Relaxed surfaces of TiAsTe4 (Cm)

Miller indices refer to the conventional cell with roughly a = 15.2 Å, b = 3.9 Å, c = 11.9 Å, beta = 105.8°. A slab's termination, or an adsorbate's site, needn't be the most stable one. Unless it was free, the lattice is the bulk crystal's, which may come from another functional.

A (20-1) slab (4 As, 16 Te and 4 Ti atoms), relaxed in r2SCAN+D4 with the first 9 atoms held:
24
Lattice="3.8599 0 0 1.93 12.222 0 0 0 26.3162" pbc="T T F"
Te 3.86 2.765 11.046
Te 3.86 6.632 11.103
Te 1.93 0.097 11.395
As 3.86 9.376 11.867
Te 1.93 5.348 14.449
Te 1.93 2.55 14.571
Te 1.93 8.507 14.661
Te 1.93 11.507 15.09
Ti 3.86 4.025 16.131
Te 3.86 5.261 7.438
Te 3.86 8.079 7.355
Te 3.86 11.218 7.596
Te 1.93 1.965 7.983
Ti 1.93 6.733 9.015
Ti 3.86 0.299 9.32
As 1.93 4.075 9.699
Te 1.93 9.592 10.033
Ti 3.86 9.851 16.426
As 3.86 1.384 16.812
Te 3.86 6.915 17.097
Te 1.93 0.075 18.156
Te 1.93 3.932 18.197
Te 1.93 9.65 18.513
As 1.93 6.688 18.906

A (001) slab (2 As, 8 Te and 2 Ti atoms), relaxed in r2SCAN+D4 with the first 4 atoms held:
12
Lattice="3.8599 0 0 -1.93 7.5988 0 0 0 25.8234" pbc="T T F"
Ti 0 5.614 11.017
Te 1.93 4.445 12.877
As 0 1.525 13.061
Te 0 7.334 13.526
As 1.93 4.569 7.351
Te 0 6.276 8.092
Te 1.93 3.744 9.898
Te 1.93 7.597 10.43
Te 0 1.764 15.88
Te 1.93 5.336 15.936
Ti 0 7.356 16.403
Te 1.93 6.822 18.39

A (310) slab (8 As, 32 Te and 8 Ti atoms), relaxed in r2SCAN+D4 with the first 17 atoms held:
48
Lattice="9.5533 0 0 -2.5784 11.5866 0 0 0 26.1852" pbc="T T F"
Te 3.299 6.553 10.899
Te 6.102 8.938 11.015
Ti 3.363 9.515 11.458
Te 0.57 8.837 11.644
Te 2.367 3.259 12.074
Te 0.181 0.797 12.422
Ti -0.409 3.737 12.472
Te 6.513 2.585 12.701
Te 1.453 11.256 12.743
As 4.625 11.549 12.784
As 3.552 5.651 13.402
Te 7.045 5.429 13.602
Te 0.959 6.032 13.925
Te 3.763 8.417 14.04
Ti 1.024 8.994 14.484
Te -1.77 8.317 14.67
Te 0.028 2.738 15.1
Te 6.523 10.649 6.217
Te 2.491 5.768 7.475
Te 6.033 7.432 7.682
As -1.671 9.301 7.937
Te 4.419 4.091 8.446
Te 2.857 9.276 8.594
Ti 5.515 10.08 8.631
Te 2.234 1.514 8.813
Te 6.072 0.174 9.614
Ti 1.798 4.188 9.632
As -0.014 0.551 9.68
Te 8.751 3.112 9.672
As 5.862 6.213 10.064
Te -0.187 5.974 10.588
Te 7.366 0.29 15.459
Ti 6.872 3.292 15.477
Te 4.17 2.197 15.646
As 2.192 11.102 15.712
Te -0.882 10.726 15.796
As 1.153 5.177 16.434
Te 4.855 4.947 16.854
Te 1.604 7.921 17.107
Te 8.244 5.573 17.201
Ti -1.078 8.32 17.257
Te 7.461 2.249 18.171
Ti 4.904 2.641 18.209
Te 2.143 11.426 18.422
As 2.204 0.521 18.562
Te 6.167 8.899 18.558
Te -1.072 9.703 19.741
Te 2.975 2.514 20.119

A (201) slab (6 As, 24 Te and 6 Ti atoms), relaxed in r2SCAN+D4 with the first 12 atoms held:
36
Lattice="3.8599 0 0 -1.93 15.7449 0 0 0 30.0441" pbc="T T F"
As 1.93 3.449 12.861
Te 0 11.335 13.553
Te 1.93 8.261 13.768
Te 1.93 0.987 14.001
As 1.93 12.904 14.53
Te 0 4.076 14.627
Ti 0 9.206 15.687
Ti 0 1.457 16.089
Te 1.93 7.162 16.343
Te 0 15.048 16.522
Te 1.93 11.03 16.674
Te 1.93 3.238 17.183
As 1.93 13.853 7.232
Te 1.93 6.202 8.085
Te 0 3.163 8.196
Te 1.93 11.431 8.424
Te 0 14.457 8.987
As 0 7.65 9.267
Ti 1.93 4.057 10.154
Ti 0 11.896 10.536
Te 0 1.98 10.634
Te 1.93 9.759 10.992
Te 0 5.856 11.249
Te 1.93 13.696 11.565
As 0 8.678 18.416
Te 0 0.904 19.073
Te 0 6.127 19.274
Te 0 13.419 19.336
As 1.93 2.463 20.219
Te 1.93 9.118 20.277
Ti 1.93 14.545 21.06
Ti 1.93 6.416 21.328
Te 0 4.379 21.955
Te 0 12.743 22.087
Te 1.93 0.549 22.191
Te 0 7.926 22.705

A (10-1) slab (4 As, 16 Te and 4 Ti atoms), relaxed in r2SCAN+D4 with the first 11 atoms held:
24
Lattice="3.8599 0 0 0 16.533 0 0 0 27.3535" pbc="T T F"
Te 1.93 12.698 11.515
Te 0 1.228 11.665
Ti 1.93 15.675 12.141
Te 1.93 4.4 12.598
As 0 11.725 13.087
Te 1.93 6.978 13.69
Te 0 14.586 13.925
As 0 2.376 14.123
Ti 0 5.063 14.64
Te 1.93 0.612 14.755
Te 1.93 9.741 15.237
Te 0 9.724 7.62
Te 0 12.493 8.391
Ti 1.93 10.692 9.435
Te 0 15.224 10.018
Te 0 9.587 11.184
Te 1.93 4.12 16.492
Te 0 7.295 16.753
Te 1.93 12.357 16.839
Ti 0 10.252 17.35
As 1.93 6.292 18.28
Te 1.93 9.236 19.167
As 1.93 13.579 19.22
Te 0 11.838 19.885

A (100) slab (4 As, 16 Te and 4 Ti atoms), relaxed in r2SCAN+D4 with the first 9 atoms held:
24
Lattice="3.8599 0 0 0 11.87 0 0 0 30.0125" pbc="T T F"
Te 1.93 3.95 12.94
Te 0 9.057 13.477
Ti 0 6.059 13.557
Te 1.93 1.292 14.66
Te 1.93 7.128 15.353
Te 0 4.115 15.897
Te 1.93 10.993 16.43
Ti 0 1.238 16.798
As 1.93 5.051 17.491
Te 0 11.335 7.411
Te 1.93 2.177 8.733
Te 0 9.099 8.954
Ti 1.93 11.17 9.543
As 0 2.895 10.46
Te 0 0.362 11.349
Te 1.93 6.58 11.473
As 1.93 9.33 11.629
Te 1.93 2.425 18.525
Te 0 8.697 18.483
As 0 11.357 18.952
Te 0 5.898 19.996
Ti 1.93 7.969 20.421
Te 1.93 10.834 20.794
Te 0 8.64 22.352

A (40-1) slab (6 As, 24 Te and 6 Ti atoms), relaxed in r2SCAN+D4 with the first 14 atoms held:
36
Lattice="3.8599 0 0 1.93 22.8649 0 0 0 28.6065" pbc="T T F"
Te 3.86 12.526 12.129
Te 3.86 0.017 12.507
Ti 1.93 14.412 13.153
Te 1.93 17.426 13.219
Te 1.93 9.583 13.636
Te 3.86 20.455 13.667
Te 1.93 6.598 14.16
As 1.93 12.108 14.628
Te 1.93 3.529 14.94
As 3.86 17.803 15.029
Te 3.86 14.959 15.155
Ti 3.86 8.398 15.418
Te 1.93 0.908 15.924
Te 3.86 11.264 16.301
Te 3.86 4.119 7.486
Te 3.86 1.516 8.255
Ti 1.93 3.292 9.466
Te 1.93 6.27 9.595
Te 3.86 21.171 9.811
Te 3.86 18.289 10.324
As 1.93 0.883 10.857
Te 3.86 15.136 11.137
Te 3.86 3.732 11.513
As 3.86 6.412 11.455
Ti 1.93 19.997 11.611
Ti 3.86 2.738 16.956
Te 3.86 5.755 17.007
Te 1.93 20.884 17.142
Te 1.93 8.839 17.449
Te 1.93 17.757 17.693
As 3.86 0.384 18.432
As 1.93 6.073 18.798
Ti 3.86 19.58 18.754
Te 1.93 3.27 18.968
Te 3.86 22.169 20.018
Te 1.93 19.615 20.805

A (51-1) slab (10 As, 40 Te and 10 Ti atoms), relaxed in r2SCAN+D4 with the first 21 atoms held:
60
Lattice="12.2825 0 0 -5.038 11.42 0 0 0 26.1086" pbc="T T F"
Ti 6.353 3.425 11.052
Te 9.119 2.881 11.438
Te 4.114 5.28 11.354
As -0.801 11.172 11.434
Te 6.813 0.511 11.595
Te 4.689 8.297 12.126
Te 7.418 5.915 12.439
Ti 7.468 8.927 12.545
As -2.242 5.447 12.644
Te -2.078 8.279 12.891
Te 5.376 10.854 13.034
Te 0.668 2.299 13.175
Ti 3.321 3.392 13.44
Te 1.081 5.247 13.742
Te 6.087 2.848 13.825
As -3.833 11.139 13.821
Te 3.78 0.478 13.983
Te 1.656 8.264 14.513
Te 4.385 5.882 14.826
Ti 4.436 8.894 14.932
As 7.008 5.414 15.032
Te 2.839 9.178 6.128
Te -1.463 8.294 7.378
Te 1.727 6.221 7.648
Te -0.56 3.292 7.811
Te -1.024 10.861 8.146
Ti 1.094 8.948 8.199
As 3.521 8.027 8.327
Te 6.678 2.3 8.393
Te 9.808 0.67 8.587
Ti 9.199 3.374 8.891
Te 7.133 5.286 8.921
As 2.343 11.187 9.028
As 0.646 4.773 9.634
Te 7.711 8.263 9.736
Te -1.792 5.862 9.989
Ti -1.826 8.955 10.182
Te -3.929 10.894 10.67
Te 3.684 2.341 10.782
Te 0.84 8.324 10.775
Te 9.924 2.244 15.322
Te 7.153 8.258 15.302
Te 2.323 10.895 15.529
Ti 0.353 3.418 15.782
Te -1.798 5.332 15.987
Te 3.079 2.774 16.226
As 5.484 11.219 16.243
Te 0.816 0.485 16.379
Ti 1.326 8.499 17.168
Te -1.289 7.987 17.261
As 4.078 5.391 17.423
Te 1.482 5.721 17.547
Ti 9.456 3.428 17.739
Te 4.111 8.159 17.717
As 2.061 10.674 18.21
Te 7.639 5.412 18.308
Te -0.445 10.654 18.461
Te -0.288 2.988 18.677
Te 10.132 0.853 18.76
Te 7.091 2.798 18.81

A (100) slab (4 As, 16 Te and 4 Ti atoms), relaxed in r2SCAN+D4 with the first 9 atoms held:
24
Lattice="3.8599 0 0 0 11.87 0 0 0 29.0405" pbc="T T F"
Te 0 1.198 12.291
Ti 1.93 3.313 12.659
As 0 7.126 13.352
Te 0 4.471 14.381
Te 1.93 10.762 14.66
As 1.93 1.602 14.793
Te 1.93 8.101 16.111
Te 0 1.337 16.648
Ti 0 10.209 16.727
Te 0 8.69 7.373
As 0 11.382 7.489
Te 0 6.031 8.844
Te 1.93 11.121 9.32
Ti 1.93 8.094 9.453
Te 0 3.386 10.503
Te 0 9.205 11.226
Te 1.93 6.198 11.759
Te 1.93 5.341 17.767
Te 1.93 11.29 18.509
Te 0 8.279 18.981
Ti 0 5.443 19.83
Te 1.93 3.388 19.859
As 1.93 9.12 20.611
Te 1.93 6.471 21.612

A (51-3) slab (10 As, 40 Te and 10 Ti atoms), relaxed in r2SCAN+D4 with the first 36 atoms held:
60
Lattice="12.2825 0 0 1.1795 12.3171 0 0 0 29.7204" pbc="T T F"
Te 11.593 9.663 11.778
Te 10.906 6.953 11.932
Ti 1.403 7.697 12.074
Te 4.96 10.993 12.248
Te 10.331 3.874 12.39
As 2.384 10.23 12.393
Te 4.14 7.233 12.645
Ti 0.288 2.046 12.832
Te 9.917 0.936 13.011
Te 1.353 4.879 13.144
Te 3.054 1.694 13.398
As 3.976 4.527 13.515
Te 8.561 10.558 13.992
Te 7.873 7.848 14.146
Ti 10.653 8.592 14.288
Te 1.927 11.888 14.462
Te 7.299 4.769 14.604
As 11.634 11.126 14.607
Te 1.107 8.129 14.859
Ti 9.538 2.941 15.046
Te 6.885 1.831 15.225
Te 10.603 5.774 15.358
Te 12.304 2.59 15.612
As 0.943 5.422 15.729
Te 5.528 11.453 16.205
Te 4.841 8.744 16.36
Ti 7.62 9.487 16.502
Te 9.998 0.466 16.676
Te 4.266 5.664 16.818
As 8.602 12.021 16.821
Te 10.357 9.024 17.073
Ti 6.506 3.836 17.26
Te 3.852 2.726 17.439
Te 7.57 6.669 17.572
Te 9.272 3.485 17.826
As 10.193 6.317 17.943
Te 5.24 5.805 7.717
Te 4.574 12.047 8.338
Te 5.466 1.176 9.301
Te 2.738 8.738 9.529
Te 1.407 5.894 9.732
Te 6.714 6.93 9.695
As 5.155 9.865 9.836
Ti 4.07 6.362 10.043
Te 0.972 2.882 10.09
Ti 3.136 1.314 10.739
Te 0.546 0.09 10.796
Te 4.571 3.791 11.08
Ti 4.936 10.27 18.633
Te 6.851 1.367 18.919
As 4.18 0.697 19.168
Ti 3.815 4.708 19.388
Te 7.475 9.953 19.379
Te 4.768 7.519 19.73
Te 2.564 10.349 19.919
Te 6.371 4.358 20.15
As 7.329 7.123 20.18
Te 1.678 6.095 20.441
Te 3.129 2.466 20.831
As 2.896 8.219 21.461

A (31-2) slab (8 As, 32 Te and 8 Ti atoms), relaxed in r2SCAN+D4 with the first 20 atoms held:
48
Lattice="9.5533 0 0 2.2962 12.1585 0 0 0 25.7403" pbc="T T F"
Te 6.328 10.944 10.579
Te 5.444 8.299 10.829
Te 9.581 2.62 11.095
As 1.213 5.355 11.057
Ti 6.805 3.233 11.203
Te 4.705 5.263 11.34
Te 8.173 5.947 11.32
Te 4.173 2.347 11.975
Te 7.395 0.658 12.623
Te 8.637 9.128 13.117
Ti 5.899 9.849 13.215
As 4.864 0.114 13.352
Te 3.988 11.998 13.462
Te 3.105 9.354 13.713
As 8.427 6.41 13.94
Te 7.242 3.675 13.979
Ti 4.465 4.287 14.086
Te 2.366 6.318 14.224
Te 5.834 7.001 14.204
Te 1.834 3.402 14.858
Te 2.249 6.502 5.835
Te 1.213 2.148 6.499
As 2.778 4.216 7.114
As 11.105 10.115 7.092
Te 8.566 9.985 7.509
Ti 10.181 7.678 7.696
Te 7.532 7.093 7.915
Te 6.851 4.192 8.368
Ti 8.935 2.356 8.547
Te 10.268 4.917 8.52
Te 6.411 1.291 9.056
Te 2.335 11.666 9.156
Te 10.983 8.06 10.215
Ti 8.184 8.795 10.339
As 9.493 11.224 10.422
Te 4.992 1.673 15.537
Te 6.355 10.218 15.999
Ti 3.677 10.724 16.031
Te 8.943 0.613 16.351
As 2.285 1.235 16.394
Ti 2.224 5.36 16.793
Te 9.42 7.218 16.799
As 6.006 7.337 16.803
Te 4.968 4.722 16.913
Te 3.531 8.053 17.314
Te 9.663 4.838 18.228
Te 2.335 11.058 18.341
Te 2.49 2.797 18.474

A (40-1) slab (6 As, 24 Te and 6 Ti atoms), relaxed in r2SCAN+D4 with the first 14 atoms held:
36
Lattice="3.8599 0 0 1.93 22.8649 0 0 0 27.6035" pbc="T T F"
Te 3.86 17.474 11.669
As 1.93 0.12 12.137
Te 3.86 14.406 12.449
As 3.86 5.815 12.538
Te 3.86 2.97 12.664
Ti 1.93 19.275 12.927
Te 3.86 11.784 13.433
Te 1.93 22.141 13.81
Ti 1.93 13.671 14.457
Te 1.93 16.685 14.523
Te 1.93 8.841 14.94
Te 3.86 19.713 14.971
Te 1.93 5.856 15.464
As 1.93 11.367 15.932
Te 3.86 9.224 7.375
Te 3.86 6.236 7.924
As 3.86 11.74 8.341
Te 3.86 3.195 8.644
Ti 1.93 7.996 9.157
Te 3.86 0.536 9.616
Te 1.93 10.909 9.991
Ti 1.93 2.433 10.639
Te 1.93 5.457 10.73
Te 3.86 8.478 11.189
Te 3.86 20.448 11.153
Te 1.93 2.735 16.155
As 3.86 17.074 16.302
Te 3.86 14.195 16.457
Ti 3.86 7.696 16.734
Te 1.93 0.218 17.522
Te 3.86 10.539 17.617
Ti 3.86 2.178 18.141
Te 3.86 5.146 18.246
Te 1.93 8.155 18.768
As 1.93 5.404 20.064
Te 1.93 2.588 20.158

A (31-3) slab (10 As, 40 Te and 10 Ti atoms), relaxed in r2SCAN+D4 with the first 24 atoms held:
60
Lattice="9.5533 0 0 -0.0432 13.5239 0 0 0 27.4953" pbc="T T F"
Te 0.138 12.648 11.54
As 1.213 5.025 11.6
Te 8.173 5.659 11.732
Te 4.705 4.995 11.897
Te 0.028 2.36 12.222
Ti 6.805 2.982 12.196
As 7.16 12.272 12.368
Te 3.988 12.028 12.535
Te 8.637 9.149 12.809
Ti 5.899 9.875 12.751
Te 4.173 2.282 13.139
Te 3.105 9.497 13.343
Te 7.395 0.769 14.133
As 8.427 6.67 14.193
Te 5.834 7.304 14.324
Te 2.366 6.64 14.49
Te 7.242 4.006 14.814
Ti 4.465 4.627 14.788
As 4.864 0.393 14.961
Te 1.692 0.149 15.127
Ti 3.559 11.52 15.344
Te 6.298 10.794 15.401
Te 1.834 3.927 15.731
Te 0.765 11.142 15.936
Te 2.269 5.777 5.866
Te 8.909 8.687 7.298
Ti 0.946 6.54 8.043
Te 7.79 6.207 8.147
Te 8.311 12.58 8.083
As 3.293 5.437 8.173
Te 2.466 11.359 8.84
Te 2.179 0.597 9.077
Te 1.268 3.963 9.144
Te 7.198 3.245 9.235
As 0 10.831 9.58
Ti 9.087 1.239 9.741
Te 6.308 10.411 9.845
Ti 8.235 8.331 10.113
Te 1.463 7.698 10.405
Te 6.419 0.688 10.614
Te 5.453 7.911 10.742
Te 5.054 2.429 16.749
Te 0.079 8.297 16.711
As 6.159 8.342 16.803
Te 3.577 8.961 16.94
Ti 2.14 6.272 17.346
As 2.54 2.004 17.541
Te 4.872 5.655 17.472
Te 8.942 1.833 17.854
Ti 1.247 13.028 17.865
Te 3.976 12.469 18.073
Te 8.959 5.653 18.33
Te 8.293 12.877 18.972
Te 2.548 4.06 19.333
Ti -0.016 8.288 19.335
As 3.823 9.961 19.365
Te 1.331 10.73 19.623
Te 7.428 9.685 19.778
As -0.004 3.524 19.854
Te 2.388 7.312 20.078

A (60-1) slab (10 As, 40 Te and 10 Ti atoms), relaxed in r2SCAN+D4 with the first 36 atoms held:
60
Lattice="3.8599 0 0 1.93 34.3224 0 0 0 30.7837" pbc="T T F"
Te 3.86 14.866 11.843
Ti 1.93 19.758 11.78
Te 1.93 22.705 12.341
Te 3.86 32.337 12.406
As 3.86 6.338 12.882
As 1.93 0.634 13.113
Te 3.86 12.37 13.111
Te 3.86 3.525 13.321
Te 3.86 29.427 13.257
Te 1.93 17.361 13.653
Te 3.86 20.421 13.763
Ti 1.93 14.358 13.921
Ti 1.93 31.356 14.308
Te 3.86 26.464 14.371
Te 1.93 9.612 14.934
Te 1.93 34.302 14.869
As 3.86 17.936 15.41
As 1.93 12.231 15.642
Te 3.86 23.968 15.639
Te 1.93 6.703 15.785
Te 3.86 15.122 15.849
Te 1.93 28.958 16.181
Te 3.86 32.018 16.291
Ti 1.93 25.956 16.449
Ti 3.86 8.631 16.836
Te 1.93 3.739 16.899
Te 3.86 11.578 17.398
Te 1.93 21.21 17.462
As 3.86 29.533 17.938
Te 1.93 1.243 18.167
As 1.93 23.829 18.17
Te 1.93 18.3 18.313
Te 3.86 26.72 18.378
Te 3.86 6.234 18.709
Te 1.93 9.294 18.819
Ti 3.86 3.231 18.977
Te 3.86 9.154 7.371
As 3.86 11.76 8.058
Te 3.86 6.245 8.247
Te 3.86 3.305 9.299
Ti 1.93 8.129 9.279
Te 1.93 11.111 9.789
Te 3.86 20.788 9.89
Te 3.86 0.769 10.56
As 3.86 23.384 10.618
Te 3.86 17.858 10.769
Te 1.93 5.78 11.125
Te 3.86 8.833 11.247
Ti 1.93 2.766 11.368
Te 1.93 15.271 19.344
Ti 3.86 20.27 19.374
Te 3.86 23.194 19.933
As 1.93 6.757 20.448
Te 1.93 3.863 20.901
Te 1.93 12.92 20.986
Te 3.86 17.897 21.153
Te 1.93 20.948 21.345
Ti 3.86 14.935 21.379
As 1.93 18.355 22.932
Te 1.93 15.565 23.339

A (60-1) slab (10 As, 40 Te and 10 Ti atoms), relaxed in r2SCAN+D4 with the first 38 atoms held:
60
Lattice="3.8599 0 0 1.93 34.3224 0 0 0 31.788" pbc="T T F"
Ti 1.93 13.417 11.955
Ti 1.93 30.415 12.343
Te 3.86 25.523 12.406
Te 1.93 33.361 12.904
Te 1.93 8.671 12.969
As 3.86 16.994 13.445
As 1.93 11.29 13.676
Te 3.86 23.027 13.674
Te 1.93 5.761 13.82
Te 3.86 14.181 13.884
Te 1.93 28.017 14.216
Te 3.86 31.077 14.326
Ti 1.93 25.014 14.484
Te 1.93 2.798 14.934
Ti 3.86 7.69 14.871
Te 3.86 10.636 15.432
Te 1.93 20.268 15.497
As 3.86 28.592 15.973
Te 1.93 0.302 16.202
As 1.93 22.888 16.204
Te 1.93 17.359 16.348
Te 3.86 25.779 16.412
Te 3.86 5.292 16.744
Te 1.93 8.352 16.854
Ti 3.86 2.29 17.012
Ti 3.86 19.288 17.399
Te 1.93 14.396 17.462
Te 3.86 22.234 17.96
Te 1.93 31.866 18.025
As 1.93 5.867 18.501
As 3.86 0.163 18.732
Te 1.93 11.9 18.73
Te 1.93 3.054 18.94
Te 1.93 28.957 18.876
Te 3.86 16.89 19.272
Te 1.93 19.95 19.382
Ti 3.86 13.887 19.54
Ti 3.86 30.885 19.927
Te 3.86 2.579 7.477
Te 3.86 0.068 8.512
Te 1.93 4.943 9.336
Ti 1.93 1.969 9.526
Te 3.86 13.987 9.89
Te 3.86 31.376 10.421
Te 3.86 11.503 10.993
As 3.86 5.287 11.178
As 3.86 34.046 11.17
Te 3.86 28.561 11.26
Te 3.86 2.629 11.514
Te 1.93 16.48 11.669
Te 3.86 9.192 20.237
Te 3.86 33.741 20.528
As 1.93 17.391 21.021
Te 3.86 6.138 21.121
As 3.86 11.686 21.259
Te 1.93 14.615 21.482
Te 1.93 31.273 21.894
Ti 1.93 8.071 21.979
Te 1.93 10.784 22.954
Te 3.86 8.311 24.008

A (31-1) slab (16 As, 64 Te and 16 Ti atoms), relaxed in r2SCAN+D4 with the first 32 atoms held:
96
Lattice="9.5533 0 0 -0.2822 22.9445 0 0 0 26.9619" pbc="T T F"
Te 7.242 3.067 11.908
Te 2.324 14.539 11.908
Ti 4.465 3.633 12.165
Ti 9.101 15.105 12.165
Te 8.637 8.562 12.444
Te 3.719 20.034 12.444
As 8.427 5.724 12.558
As 3.509 17.197 12.558
Te 1.834 2.582 12.69
Ti 5.899 9.235 12.72
Te 6.469 14.054 12.69
Ti 0.981 20.707 12.72
Te 2.366 5.564 12.809
Te 7.001 17.036 12.809
Te 5.056 0.784 12.893
Te 0.138 12.256 12.893
Te 5.834 6.231 12.961
Te 0.916 17.703 12.961
Te 3.105 8.631 13.078
Te 7.74 20.103 13.078
As 2.524 0.074 13.462
Te 3.988 11.253 13.5
As 7.16 11.547 13.462
Te 8.624 22.726 13.5
Te 4.902 3.363 14.964
Te -0.015 14.835 14.964
Ti 2.126 3.929 15.221
Ti 6.762 15.401 15.221
Te 6.298 8.858 15.5
Te 1.38 20.33 15.5
As 6.087 6.02 15.614
As 1.17 17.493 15.614
Te 2.76 15.499 6.862
Te 8.507 3.79 7.421
As 6.126 21.753 7.428
Te 3.529 22.005 7.479
Te 0.213 8.191 7.932
As 0.509 5.619 8.614
As 4.308 15.004 8.813
Te 5.948 19.736 9.053
Te 2.298 12.033 9.244
Ti 1.729 14.87 9.296
Te 7.188 0.548 9.365
Ti 6.584 3.49 9.375
Te 4.053 2.345 9.596
Te 8.705 13.752 9.621
Te 4.516 5.29 9.718
Te 9.256 16.745 9.764
Ti 3.372 20.402 9.769
Ti 8.015 8.908 9.897
Te 3.385 17.277 9.906
Te 7.892 6.014 9.971
Te 5.288 8.416 9.95
Te 0.597 19.725 9.963
As 0.049 11.288 10.25
Te 6.265 10.995 10.399
As 4.455 22.798 10.376
Te 1.392 22.442 10.466
Te -0.035 5.815 15.507
Te 4.1 14.437 15.721
Te 9.039 2.843 15.836
Te 0.722 8.768 15.795
Ti 3.535 9.511 15.771
Ti 8.214 21.016 15.769
Te 4.654 17.363 15.913
Te 2.717 1.065 15.995
Te 3.52 6.536 16.031
Te 7.279 12.597 16.017
Te 8.145 17.992 16
Te 5.358 20.38 16.042
Te 1.475 11.405 16.415
As 4.719 11.915 16.553
As 0.177 0.365 16.68
Te 6.355 22.932 16.796
Ti -0.057 4.623 17.968
Te 2.517 3.693 18.055
Te 7.307 14.954 18.054
Ti 4.729 15.803 18.198
Ti 1.085 9.451 18.409
As 3.772 6.276 18.64
Te 3.831 9.177 18.553
As 8.55 17.863 18.581
Ti 6.051 20.847 18.611
As 1.951 13.061 18.659
Te 8.812 20.579 18.677
Te 7.349 6.233 18.755
Te 1.826 15.742 18.953
Te 4.571 12.997 19.061
Te 1.273 6.782 19.2
Te 8.083 8.939 19.169
Te 0.33 0.794 19.271
Te 6.072 18.148 19.357
Te 8.232 2.992 19.657
Te 4.214 21.632 20.042
Te 0.643 11.423 20.211
Te 3.768 16.32 20.729
